Relaxed structures: Ni3Be on amorphous ZrO2

The learned potential PET-MAD made the oxide and the electrode by melting and quenching. DFT then relaxed the atoms toward forces of 0.1 eV/Å.

A periodic stack of oxide and electrode (Be30Ni89O84Zr42), relaxed in r2SCAN:
245
Lattice="10.5 0 0 0 10.5 0 0 0 25.3926" pbc="T T T"
Zr 3.435 2.784 0.037
Zr 1.127 6.171 0.27
Zr 9.468 9.497 0.663
Zr 10.108 2.506 0.782
O 8.146 7.773 0.767
Zr 6.826 1.19 0.974
O 0.54 4.385 1.037
O 0.334 0.538 1.185
O 3.468 0.479 1.193
O 5.277 2.812 1.153
O 0.307 7.903 1.204
O 5.026 8.226 1.269
O 8.027 2.946 1.385
O 7.743 9.995 1.742
Zr 6.751 4.551 1.763
O 4.868 5.695 1.802
O 2.676 2.884 1.958
O 2.155 6.15 2.121
Zr 7.056 8.093 2.402
Zr 1.917 0.231 2.484
O 2.611 8.816 2.459
O 7.611 6.056 2.763
Zr 3.912 7.23 2.845
O 5.947 1.03 2.942
O 10.47 2.642 2.875
Zr 1.372 4.249 3.038
Zr 4.398 2.52 3.191
Zr 0.906 7.692 3.241
O 10.49 5.823 3.457
O 0.409 9.69 3.547
O 5.957 3.889 3.591
O 8.557 8.232 3.768
O 5.561 7.782 3.893
O 2.924 1.129 4
O 8.599 0.762 4.097
O 3.226 4.155 4.092
O 2.533 7.154 4.442
Zr 8.847 6.291 4.556
Zr 9.579 2.513 4.781
O 8.497 4.269 4.762
Zr 6.646 0.719 4.87
O 0.862 3.661 5.041
O 5.053 2.101 5.224
Zr 9.621 9.752 5.205
O 0.003 7.7 5.343
O 5.09 9.934 5.47
Zr 6.463 4.019 5.552
O 6.923 6.181 5.603
O 7.586 9.534 5.838
Zr 3.463 0.511 5.938
O 7.571 2.272 5.903
O 1.952 9.682 5.93
O 10.253 1.049 6.02
Zr 2.66 4.044 6.027
Zr 5.924 8.021 6.02
Zr 2.06 7.673 6.41
O 4.683 4.585 6.482
O 4.073 7.519 6.566
O 2.762 2.252 6.853
O 1.805 5.615 6.966
Ni 8.043 6.149 7.176
Ni 9.925 7.597 7.276
Ni 7.69 9.216 7.734
Ni 7.49 2.296 7.816
Ni 1.367 9.833 7.776
Ni 10 1.209 7.915
Ni 4.404 2.059 8.042
Be 4.923 4.585 7.98
Be 0.676 5.786 8.014
Ni 4.239 7.539 8.448
Ni 1.931 1.698 8.554
Ni 6.557 7.11 8.638
Be 9.246 3.445 8.717
Ni 3.554 10.228 8.738
Ni 7.234 4.552 8.759
Be 5.682 9.184 8.797
Ni 9.812 9.466 8.847
Ni 9.382 5.668 9.047
Ni 2.662 5.763 9.02
Be 8.662 7.654 8.996
Be 8.189 0.496 9.067
Ni 6.035 0.792 9.113
Ni 1.051 7.843 9.148
Ni 0.89 3.98 9.487
Be 5.654 3.098 9.553
Ni 3.456 3.612 9.764
Ni 5.146 5.484 9.827
Be 3.816 1.434 9.988
Be 3.095 8.527 10.007
Ni 10.2 2.036 10.109
Ni 7.682 2.357 10.142
Ni 1.251 10.353 10.063
Ni 7.472 9.064 10.207
Ni 5.394 7.728 10.544
Be 1.8 2.286 10.59
Ni 0.706 5.981 10.572
Ni 7.62 6.47 10.666
Ni 4.923 10.028 10.716
Ni 9.396 0.02 10.835
Be 6.788 4.494 10.843
Ni 8.954 4.213 10.856
Ni 9.665 8.017 11.038
Ni 3.32 6.342 11.163
Be 7.269 0.442 11.282
Ni 5.496 1.717 11.35
Be 2.409 4.327 11.485
Ni 1.598 8.062 11.506
Be 2.849 10.452 11.458
Ni 4.874 4.048 11.783
Ni 0.39 3.62 11.975
Ni 3.307 2.124 12.095
Ni 3.874 8.505 12.127
Ni 0.906 1.19 12.171
Be 0.268 9.678 12.198
Ni 9.009 1.803 12.345
Ni 7.052 3.062 12.337
Ni 9.553 6.018 12.451
Be 7.804 7.555 12.535
Ni 6.265 9.114 12.455
Ni 5.341 6.566 12.595
Ni 7.353 5.333 12.833
Ni 1.396 5.88 12.763
Ni 8.63 9.628 12.873
Ni 4.406 0.214 13.105
Be 8.977 3.883 13.203
Be 0.193 7.785 13.17
Ni 3.526 5.131 13.331
Ni 2.108 9.531 13.33
Ni 6.869 0.847 13.405
Be 5.211 2.369 13.54
Ni 2.128 3.299 13.657
Be 0.041 2.429 13.9
Ni 2.771 7.327 13.878
Ni 5.594 4.465 14.129
Ni 0.222 4.594 14.222
Ni 4.823 8.541 14.24
Ni 1.499 0.95 14.405
Ni 8.859 7.791 14.455
Ni 0.004 9.504 14.531
Ni 9.032 0.863 14.578
Ni 7.465 2.917 14.56
Ni 6.614 6.779 14.633
Be 4.509 6.345 14.807
Ni 7.035 9.36 14.793
Ni 8.732 5.523 14.889
Be 5.457 0.43 15.002
Ni 3.567 1.825 14.952
Be 2.073 5.295 15.036
Ni 0.669 6.92 15.111
Be 3.541 10.095 15.105
Ni 9.456 3.144 15.647
Ni 1.969 8.818 15.643
Ni 3.774 4.293 15.689
Be 7.347 1.107 15.811
Be 6.906 4.759 15.756
Ni 5.514 2.634 15.883
Ni 1.41 3.006 15.881
Be 0.084 1.192 16.029
Be 8.773 9.558 16.122
Be 0.045 5.149 16.337
Ni 3.051 6.857 16.37
Ni 5.041 8.465 16.471
Ni 2.258 0.513 16.567
Ni 7.358 7.639 16.637
Ni 9.671 7.387 16.74
Ni 5.426 6.048 16.759
Ni 4.628 0.501 16.956
Ni 7.563 3.034 16.977
Ni 0.254 9.669 17.067
Ni 6.776 10.013 17.115
Ni 8.483 5.346 17.193
Ni 3.314 2.556 17.29
Ni 2.005 4.826 17.329
Ni 8.919 0.996 17.481
Be 1.222 7.632 17.53
Ni 10.258 3.45 17.746
Ni 3.067 9.031 17.664
Ni 0.933 1.469 18.06
Ni 8.694 8.956 18.305
O 6.678 3.284 18.557
O 4.839 5.639 18.628
O 5.601 0.367 18.772
O 8.403 5.503 19.122
O 3.588 2.354 19.19
O 1.984 5.106 19.245
Zr 6.661 6.641 19.171
O 1.172 7.509 19.159
Zr 10.453 5.843 19.325
O 8.426 1.496 19.379
Zr 5.056 3.745 19.535
Zr 3.267 6.853 19.546
O 7.204 8.526 19.494
Zr 0.818 9.609 19.562
O 10.351 3.702 19.681
O 3.008 9.113 19.675
Zr 3.899 0.395 19.93
O 1.426 1.056 19.907
Zr 8.251 3.454 19.862
Zr 7.222 0.025 20.015
Zr 1.85 3.152 20.233
O 9.36 9.563 20.172
O 5.112 7.345 20.451
O 6.514 4.904 20.651
O 3.593 4.259 20.934
O 5.86 2.511 21.193
O 10.139 6.059 21.273
O 5.456 10.199 21.334
O 2.814 6.791 21.587
O 3.252 1.26 21.733
O 0.877 9.037 21.771
O 8.651 3.367 21.873
O 7.841 0.382 22.066
O 1.334 3.668 22.183
Zr 5.586 8.151 22.222
Zr 9.341 9.436 22.222
O 7.65 8.139 22.358
Zr 6.303 4.28 22.607
O 10.305 0.736 22.839
Zr 3.022 4.91 22.759
Zr 5.221 1.326 22.85
Zr 9.975 4.923 22.921
O 7.895 5.461 23.021
O 4.953 5.867 23.016
Zr 2.114 8.053 23.037
O 3.942 9.012 23.04
Zr 1.787 0.995 23.279
Zr 8.649 1.887 23.299
O 4.385 3.324 23.385
O 1.393 6.073 23.542
O 6.735 2.496 23.74
O 3.711 1.077 24.201
O 9.417 8.789 24.173
O 9.682 3.313 24.29
Zr 7.951 7.093 24.275
O 5.926 7.821 24.269
O 1.887 9.784 24.288
O 9.752 6.088 24.627
O 1.534 2.265 24.818
O 5.842 0.163 24.884
O 3.172 4.852 25.008
O 2.998 7.538 25.006
O 8.692 0.958 25.228
Zr 4.783 6.367 25.244
Zr 4.006 9.597 25.221
O 6.656 5.457 25.32

A periodic stack of oxide and electrode (Be30Ni89O84Zr42), relaxed in r2SCAN:
245
Lattice="10.5 0 0 0 10.5 0 0 0 25.6922" pbc="T T T"
O 2.954 8.915 0.025
O 7.869 10.059 0.08
Zr 1.95 3.394 0.432
Zr 9.294 3.561 0.4
O 2.616 1.516 0.769
O 0.503 4.939 0.882
O 5.293 1.099 1.203
O 7.656 2.704 1.318
O 0.158 2.462 1.444
O 3.032 6.669 1.394
O 0.161 7.441 1.391
Zr 9.03 8.95 1.377
O 8.467 5.163 1.521
Zr 1.937 8.611 1.744
O 5.851 5.194 1.92
O 0.376 9.948 1.855
O 3.313 3.667 1.999
O 3.403 10.002 2.316
Zr 3.836 1.677 2.546
O 8.512 0.074 2.553
O 8.166 7.709 2.616
Zr 4.02 5.503 2.743
Zr 10.455 5.817 2.794
Zr 10.296 1.1 2.917
Zr 7.353 4.168 2.991
O 5.998 9.41 3.213
O 5.815 2.806 3.489
O 1.934 1.407 3.601
O 1.663 5.234 3.735
O 2.273 8.085 3.673
Zr 6.925 0.7 3.807
O 8.532 2.258 3.819
O 4.83 7.125 3.854
O 9.226 4.699 3.962
Zr 4.114 9.16 4.054
Zr 7.001 7.936 4.194
O 4.664 0.785 4.292
O 10.251 7.142 4.337
O 6.96 5.774 4.574
O 4.083 4.613 4.69
O 10.323 0.644 4.908
O 7.733 9.82 5.074
Zr 5.11 2.78 5.48
Zr 1.352 7.64 5.512
Zr 1.66 1.11 5.604
O 2.729 9.62 5.635
O 6.885 1.716 5.729
O 0.559 2.988 5.694
Zr 2.072 4.461 5.652
Zr 9.081 2.322 5.807
Zr 9.015 5.806 5.75
O 3.089 2.597 5.947
Zr 5.057 6.184 5.944
O 5.361 8.369 5.869
O 8.111 7.577 6.001
O 2.984 6.434 6.208
O 0.518 5.746 6.293
O 5.743 4.279 6.629
O 0.12 8.744 6.588
O 8.341 4.048 6.654
Be 3.539 9.958 6.884
Zr 8.678 9.374 6.957
Ni 5.958 0.725 7.122
O 9.178 0.896 7.197
Be 5.639 8.701 7.399
Ni 3.657 1.626 7.55
Be 6.969 4.375 7.539
Ni 7.264 6.896 7.566
Ni 0.703 5.201 8.169
Ni 3.148 5.853 8.193
Ni 0.069 0.599 8.507
Ni 0.507 8.581 8.483
Ni 2.222 10.364 8.533
Ni 2.497 3.437 8.635
Ni 8.879 4.44 8.678
Ni 4.523 10.204 8.663
Ni 8.318 1.639 8.774
Ni 5.156 6.907 8.76
Ni 6.965 10.044 8.914
Ni 0.223 2.961 8.992
Ni 9.39 6.861 9.013
Be 5.913 1.567 9.117
Be 7.415 7.986 9.343
Be 3.217 8.285 9.302
Ni 6.915 5.607 9.421
Be 4.704 4.434 9.698
Ni 1.548 6.843 9.68
Be 1.687 1.464 9.846
Be 5.404 8.709 9.849
Ni 3.813 1.858 9.891
Ni 6.866 3.349 9.87
Ni 9.148 9.529 9.903
Be 2.216 4.878 10.037
Be 0.926 9.801 10.227
Be 9.021 3.051 10.377
Ni 10.408 5.112 10.442
Ni 3.086 10.131 10.73
Ni 5.397 0.187 10.793
Ni 10.143 1.216 10.786
Ni 3.803 6.291 10.794
Ni 7.595 1.188 10.94
Ni 6.128 7.054 11.039
Ni 0.039 7.882 11.008
Ni 1.205 3.193 11.112
Ni 8.388 7.209 11.096
Ni 7.213 9.284 11.189
Ni 8.172 4.897 11.252
Ni 5.404 2.371 11.524
Ni 3.487 3.753 11.49
Ni 2.276 8.076 11.516
Ni 5.771 4.753 11.723
Ni 4.561 8.603 11.844
Ni 2.468 1.465 12.04
Be 7.447 3.096 12.096
Ni 1.766 5.557 12.063
Be 8.953 0.002 12.252
Ni 9.772 3.419 12.376
Be 9.704 6.025 12.367
Ni 0.663 9.845 12.373
Be 4.368 0.594 12.64
Be 0.285 1.54 12.809
Be 5.124 6.66 12.851
Ni 6.438 0.398 12.988
Ni 9.065 8.466 12.988
Ni 7.314 6.221 13.144
Ni 6.582 8.415 13.152
Ni 2.918 9.691 13.162
Ni 0.73 7.372 13.277
Ni 4.032 4.909 13.449
Ni 1.931 3.38 13.481
Ni 8.394 1.729 13.567
Be 3.83 2.467 13.733
Ni 6.017 2.857 13.719
Ni 3.208 7.311 13.655
Ni 0.179 4.885 13.917
Be 4.839 9.184 13.888
Ni 8.225 4.199 13.997
Ni 1.794 0.911 14.246
Be 2.133 5.582 14.222
Be 7.951 10.033 14.289
Ni 10.025 0.058 14.378
Be 6.01 4.877 14.424
Ni 9.226 6.446 14.47
Ni 10.474 2.628 14.7
Ni 1.476 9.057 14.835
Ni 4.233 0.537 14.948
Be 6.642 1.24 15.003
Ni 5.422 7.008 14.992
Be 9.857 8.473 15.013
Ni 7.683 7.972 15.071
Be 3.479 4.113 15.336
Ni 0.863 6.817 15.608
Ni 3.703 8.611 15.596
Ni 6.091 9.607 15.613
Ni 4.913 2.644 15.856
Ni 1.417 4.357 15.856
Ni 7.385 5.795 15.926
Ni 8.805 1.586 15.962
Ni 2.495 2.217 15.964
Ni 7.12 3.389 15.967
Ni 9.486 4.659 16.116
Ni 3.137 6.148 16.076
Be 0.531 0.915 16.183
Ni 8.429 9.78 16.441
Ni 5.215 4.995 16.509
Ni 2.444 10.357 16.611
Ni 9.304 7.209 16.736
Ni 0.236 9.331 16.796
Ni 6.702 1.153 17.047
Ni 0.186 2.837 17.125
Ni 4.684 7.28 17.321
Ni 6.968 7.918 17.277
Be 4.689 9.509 17.319
Be 0.717 5.691 17.407
Ni 2.22 8.036 17.369
Ni 4.165 1.221 17.597
Ni 3.296 3.736 17.584
Ni 8.498 3.003 17.806
Be 5.716 3.118 17.806
Ni 9.718 0.777 18.081
Ni 1.777 1.538 18.177
O 4.699 10.026 18.767
O 0.963 5.52 18.894
O 7.712 8.581 18.896
Zr 9.793 8.484 18.997
O 5.741 3.038 19.316
O 8.343 4.055 19.348
O 1.575 8.181 19.27
Zr 2.845 6.346 19.413
O 3.35 4.381 19.488
Zr 2.74 9.894 19.597
O 9.633 10.293 19.895
Zr 6.104 8.895 20.012
O 1.954 1.41 20.077
Zr 9.999 4.85 20.068
Zr 3.9 2.572 20.204
O 9.55 6.829 20.282
O 4.208 7.718 20.321
O 6.84 0.104 20.78
Zr 6.952 3.621 20.824
O 6.771 7.064 20.849
O 3.919 0.435 21.068
O 0.468 3.922 21.626
O 2.301 6.184 21.556
O 1.594 9.598 21.565
Zr 8.673 0.257 21.669
O 8.23 2.281 21.682
O 5.501 2.371 21.828
O 8.504 4.769 21.826
O 5.613 4.851 21.752
Zr 1.847 1.056 22.132
O 2.995 3.062 22.097
Zr 8.408 6.824 22.053
Zr 5.035 6.885 22.116
O 5.731 8.889 22.266
Zr 5.308 0.401 22.619
O 10.392 1.285 22.572
O 8.645 8.823 22.562
Zr 1.509 7.936 22.755
O 10.395 6.477 22.903
Zr 9.486 3.255 22.99
Zr 1.951 4.671 22.955
O 3.463 8.01 23.269
O 7.312 0.37 23.391
Zr 4.93 3.689 23.481
O 6.897 6.828 23.491
O 3.147 0.546 23.598
O 4.197 5.649 23.59
Zr 7.171 8.864 24.163
O 0.609 3.503 24.328
O 5.268 1.796 24.355
O 0.597 8.41 24.439
O 1.864 6.105 24.494
O 8.58 2.349 24.619
O 3.165 3.687 24.612
O 8.943 5.048 24.636
O 5.441 9.815 24.65
O 6.338 4.242 24.777
Zr 10.4 6.557 25.049
Zr 3.687 7.063 25.093
O 8.481 7.579 25.445
Zr 3.858 0.225 25.468
Zr 6.943 1.373 25.48
Zr 7.04 5.859 25.652
O 5.598 7.231 25.652

A periodic stack of oxide and electrode (Be30Ni89O84Zr42), relaxed in r2SCAN:
245
Lattice="10.5 0 0 0 10.5 0 0 0 25.5114" pbc="T T T"
Zr 7.204 9.442 0.032
O 2.581 2.138 0.114
Zr 3.521 4.153 0.233
Zr 7.199 2.151 0.324
O 9.21 3.16 0.268
O 5.245 5.398 0.302
O 1.277 8.214 0.58
O 0.475 0.748 0.776
O 9.251 8.837 0.827
O 5.768 0.19 1.012
O 8.254 0.577 1.015
O 2.451 5.745 1.038
O 7.576 5.972 1.24
O 2.994 10.236 1.329
O 1.011 3.355 1.742
O 10.345 5.824 1.671
Zr 5.578 6.743 1.868
O 6.872 8.388 1.92
O 4.154 8.13 2.038
O 7.123 3.214 2.065
Zr 2.063 1.557 2.211
Zr 9.383 3.877 2.228
O 3.704 3.959 2.363
Zr 8.794 7.148 2.401
Zr 2.069 8.618 2.427
Zr 9.629 10.436 2.369
O 4.05 1.446 2.662
Zr 4.968 9.985 2.812
Zr 1.893 4.99 2.956
O 9.674 2.003 3.102
Zr 5.379 2.878 3.131
O 1.111 10.482 3.142
O 10.302 8.455 3.163
O 8.425 5.228 3.389
O 2.062 6.923 3.599
O 6.25 1.038 3.66
O 5.718 6.273 3.739
O 3.314 9.679 3.974
O 0.142 4.329 4.066
O 8.705 10.265 4.191
O 1.965 2.111 4.346
O 8.338 7.384 4.462
O 5.855 9.139 4.521
Zr 10.35 2.422 5.03
O 5.15 3.283 4.999
O 2.642 4.884 4.987
Zr 7.016 0.119 5.258
Zr 2.201 0.16 5.307
Zr 9.062 5.413 5.264
Zr 9.783 8.761 5.286
Zr 6.176 7.315 5.428
O 8.622 3.346 5.649
O 1.43 8.77 5.63
O 0.061 6.718 5.686
O 0.121 0.533 5.838
Zr 2.264 6.789 5.76
O 4.202 7.319 5.945
Zr 3.151 3.255 6.149
O 7.116 5.525 6.102
O 7.802 8.993 6.304
O 3.387 1.224 6.523
O 1.04 3.124 6.583
Zr 6.625 3.513 6.619
O 6.616 1.475 6.653
O 4.657 4.042 7.245
Ni 10.118 7.34 7.5
Ni 4.164 8.254 7.612
Ni 1.493 8.878 7.587
Be 8.048 8.45 7.708
Ni 0.123 1.071 7.786
Be 0.78 3.781 7.929
Ni 7.715 5.905 7.935
Ni 3.599 0.12 8.216
Ni 5.775 1.513 8.414
Ni 9.897 5.312 8.452
Ni 1.632 6.306 8.54
Ni 6.24 7.613 8.549
Be 5.651 9.771 8.467
Ni 9.737 9.499 8.643
Be 4.83 3.628 8.702
Ni 2.61 4.224 9.086
Ni 7.026 3.645 9.202
Ni 3.921 6.452 9.181
Be 2.787 8.668 9.232
Ni 9.348 3.053 9.29
Be 6.127 5.602 9.54
Ni 8.839 7.403 9.499
Ni 1.368 10.439 9.474
Ni 1.14 2.309 9.607
Be 7.533 1.482 9.672
Ni 3.581 1.999 9.718
Ni 7.491 9.61 9.695
Ni 0.663 8.094 9.753
Ni 9.585 0.808 10.06
Ni 4.801 8.607 10.056
Ni 0.541 4.657 10.284
Ni 8.465 5.132 10.255
Ni 5.479 0.365 10.425
Ni 4.416 4.546 10.554
Be 2.429 5.598 10.84
Ni 6.887 7.29 10.766
Ni 5.784 2.594 10.888
Ni 3.24 10.246 10.905
Be 4.834 6.652 11.125
Ni 2.665 7.655 11.082
Ni 2.426 3.398 11.348
Be 1.464 1.114 11.438
Be 8.007 3.147 11.433
Ni 9.148 8.904 11.399
Ni 10.299 2.723 11.589
Ni 6.48 4.917 11.681
Ni 0.354 6.875 11.725
Ni 7.563 0.934 11.783
Be 3.8 1.751 11.842
Ni 1.024 9.412 11.775
Ni 6.572 9.296 11.921
Be 9.76 0.483 12.092
Be 9.846 4.814 12.058
Ni 8.499 6.465 12.168
Ni 4.321 8.546 12.443
Be 4.42 3.828 12.562
Ni 3.703 5.882 12.749
Ni 5.062 0.358 12.872
Ni 1.447 4.968 12.85
Ni 6.073 6.978 12.979
Be 7.92 8.164 13.082
Ni 2.656 0.269 13.165
Ni 6.281 2.84 13.18
Ni 1.532 2.386 13.274
Ni 2.034 7.763 13.382
Ni 8.966 2.09 13.521
Ni 8.195 4.333 13.46
Be 10.241 8.453 13.461
Be 5.94 5.012 13.737
Ni 8.581 10.032 13.661
Ni 0.317 0.447 13.883
Be 10.386 3.863 13.911
Ni 3.865 2.317 13.975
Ni 9.982 6.074 13.967
Ni 6.809 0.859 14.302
Be 7.692 6.222 14.264
Ni 6.236 8.955 14.295
Be 4.258 7.16 14.363
Ni 3.928 9.336 14.533
Ni 4.268 4.566 14.859
Ni 2.348 6.061 14.935
Ni 2.017 3.752 15.045
Ni 1.705 9.503 14.966
Be 7.401 2.692 15.112
Ni 8.557 7.957 15.092
Be 4.823 0.659 15.189
Be 0.258 2.174 15.159
Ni 0.541 7.507 15.49
Ni 2.321 1.401 15.57
Ni 5.976 6.877 15.647
Ni 8.885 1.124 15.658
Ni 6.832 4.683 15.673
Ni 10.019 9.597 15.665
Be 7.584 9.795 15.748
Ni 5.375 2.714 15.788
Ni 9.133 3.617 15.771
Ni 0.392 5.13 15.956
Ni 8.73 6 16.274
Ni 3.296 7.938 16.314
Be 3.955 6.004 16.364
Be 3.195 10.119 16.423
Ni 5.313 9.367 16.552
Ni 6.724 0.997 16.747
Ni 0.403 0.755 17.026
Ni 0.814 3.038 17.024
Ni 3.244 3.274 16.989
Be 1.658 6.657 17.083
Ni 7.309 8.151 17.231
Ni 4.339 1.149 17.282
Ni 1.433 9.139 17.261
Ni 5.181 4.669 17.385
Ni 9.642 7.955 17.397
Be 9.277 2.11 17.539
Ni 7.296 3.238 17.483
Ni 8.694 10.237 17.607
Ni 5.11 7.176 17.819
Ni 9.435 4.327 17.973
Ni 7.161 5.839 18.041
Be 6.593 9.988 18.299
O 1.448 6.12 18.485
O 3.835 4.064 18.803
O 1.992 9.27 19.059
Zr 4.024 9.422 19.078
O 4.101 0.957 19.176
O 6.721 2.793 19.248
O 9.92 8.169 19.275
Zr 3.197 5.913 19.51
O 4.537 7.421 19.743
O 6.145 9.594 19.706
Zr 0.278 10.085 19.694
Zr 4.769 2.643 19.91
O 9.602 4.632 19.903
O 6.981 6.154 20.035
Zr 7.884 8.43 20.027
Zr 0.158 6.424 20.086
O 1.154 1.385 20.349
Zr 7.613 4.149 20.355
Zr 0.234 3.066 20.761
O 1.438 4.699 20.836
O 1.855 7.202 20.87
O 8.88 10.086 20.91
O 3.934 5.396 21.347
O 9.197 7.073 21.349
O 3.589 9.906 21.324
O 3.545 2.59 21.527
O 8.886 2.629 21.515
O 5.98 3.763 21.5
Zr 5.599 6.544 21.637
O 1.03 9.737 21.644
O 6.361 1.048 21.8
O 6.86 8.386 21.914
Zr 2.292 0.865 22.148
Zr 5.312 9.765 22.432
Zr 8.4 0.791 22.494
Zr 2.243 8.212 22.55
Zr 2.508 4.479 22.646
O 4.321 7.838 22.559
O 1.194 2.739 22.676
O 7.105 5.9 22.826
Zr 5.524 2.587 23.145
Zr 8.659 7.497 23.226
O 4.149 1.002 23.316
O 2.185 6.352 23.514
O 4.119 4.04 23.747
O 0.281 7.946 23.709
O 10.107 1.075 23.806
O 8.691 9.502 23.806
O 2.116 10.066 23.924
O 7.074 0.939 24.138
O 7.037 3.53 24.222
O 5.282 9.487 24.418
O 9.329 5.95 24.469
O 1.506 4.312 24.655
O 7.153 7.573 24.713
Zr 0.13 9.705 24.8
Zr 7.208 5.453 24.859
Zr 0.508 2.51 25.021
Zr 0.822 6.357 25.212
Zr 4.087 0.504 25.329
O 5.101 2.405 25.491
